Relaxed point defects in WN18 (P-3)

Each is one defect in a periodic cell, named by the atoms that it adds and removes. Nearby atoms may have rearranged, and its site needn't be the most stable one. Unless it was free, the lattice is the bulk crystal's, which may come from another functional.

One interstitial Li atom (LiN108W6, charge +1), loosely relaxed in r2SCAN+rVV10:
115
Lattice="9.2773 0 -7.2616 -4.6387 8.0344 -7.2616 4.6387 8.0344 7.2616" pbc="T T T"
N 5.651 6.426 -8.563
N 2.751 7.964 -8.553
N 5.52 9.704 -8.569
N 8.073 4.351 -8.437
N 5.128 5.416 -8.434
N -0.26 6.895 -8.442
N 2.13 8.917 -8.43
N 6.656 9.764 -8.439
N 7.865 9.783 -8.35
N 6.106 12.842 -8.449
N 4.532 4.364 -8.346
N 1.509 9.956 -8.346
Li 9.275 0.001 -7.262
W 4.566 2.725 -7.267
W 9.268 10.632 -7.269
W 0.068 10.744 -7.264
N 1.476 6.157 -6.189
N 7.852 6.234 -6.189
N 4.595 11.718 -6.19
N 8.422 1.647 -6.08
N 8.844 2.718 -6.105
N 5.84 3.709 -6.068
N 9.321 3.819 -6.083
N -1.349 6.093 -6.08
N 2.678 6.269 -6.088
N -2.067 7.052 -6.103
N 7.153 7.219 -6.099
N -2.789 7.949 -6.077
N 0.293 9.164 -6.056
N 4.085 10.622 -6.094
N 7.787 11.251 -6.06
N 5.955 14.204 -6.08
N 7.145 14.345 -6.099
N 8.283 14.522 -6.07
N 3.147 3.258 -5.974
N 6.474 8.132 -5.965
N 9.524 9.139 -5.979
N 3.63 9.58 -5.953
N 1.243 11.717 -5.988
N 3.807 6.402 -5.946
N 5.468 0.953 -5.034
N 5.786 4.291 -5.008
N 0.827 8.924 -4.996
N -1.914 10.866 -5.025
N 7.313 10.904 -5.001
N 10.363 12.304 -5.038
N 2.677 2.845 -4.938
N 10.112 8.938 -4.941
N 1.125 12.327 -4.949
N 6 0.708 -4.044
N 2.182 2.498 -3.961
N 5.785 4.868 -4.013
N 1.33 8.641 -4.001
N 10.658 8.682 -3.963
N -2.39 10.53 -4.034
N 6.818 10.609 -4.006
N 1.075 12.927 -3.971
N 10.312 12.883 -4.046
N 8.203 3.146 -3.295
N 2.462 5.458 -3.257
N -1.379 7.388 -3.3
N 7.946 7.433 -3.261
N 3.496 11.205 -3.255
N 7.088 13.566 -3.303
N -1.037 3.18 -3.218
N 11.674 5.546 -3.227
N 3.275 15.358 -3.222
N 8.153 3.747 -2.317
N 1.965 5.163 -2.262
N -0.833 7.13 -2.322
N 8.45 7.148 -2.267
N 3.492 11.78 -2.259
N 6.595 13.222 -2.324
N -1.088 3.762 -2.228
N 11.196 5.208 -2.238
N 3.807 15.116 -2.232
N 8.034 4.357 -1.279
N 5.647 6.491 -1.31
N -0.243 6.928 -1.285
N 2.803 7.941 -1.302
N 5.468 9.669 -1.317
N 6.127 12.811 -1.286
N 0.994 1.547 -1.191
N 2.132 1.724 -1.162
N 3.322 1.866 -1.182
N 1.49 4.819 -1.204
N 5.192 5.449 -1.17
N 8.985 6.907 -1.208
N 12.06 8.124 -1.179
N 2.123 8.853 -1.167
N 11.337 9.02 -1.158
N 6.597 9.801 -1.173
N 10.618 9.978 -1.184
N -0.044 12.252 -1.178
N 3.436 12.361 -1.198
N 0.433 13.352 -1.155
N 0.855 14.424 -1.18
N 4.683 4.353 -1.074
N 1.424 9.838 -1.076
N 7.799 9.913 -1.072
W 9.209 5.322 -0.001
W 0.011 5.439 0.002
W 4.706 13.347 0.004
N 7.77 6.114 1.079
N 1.415 6.288 1.085
N 4.741 11.705 1.084
N 3.173 3.23 1.184
N 2.624 6.307 1.174
N 7.148 7.152 1.164
N 9.537 9.177 1.175
N 4.147 10.652 1.17
N 1.202 11.718 1.169
N 3.76 6.367 1.303
N 6.526 8.105 1.289
N 3.625 9.641 1.297
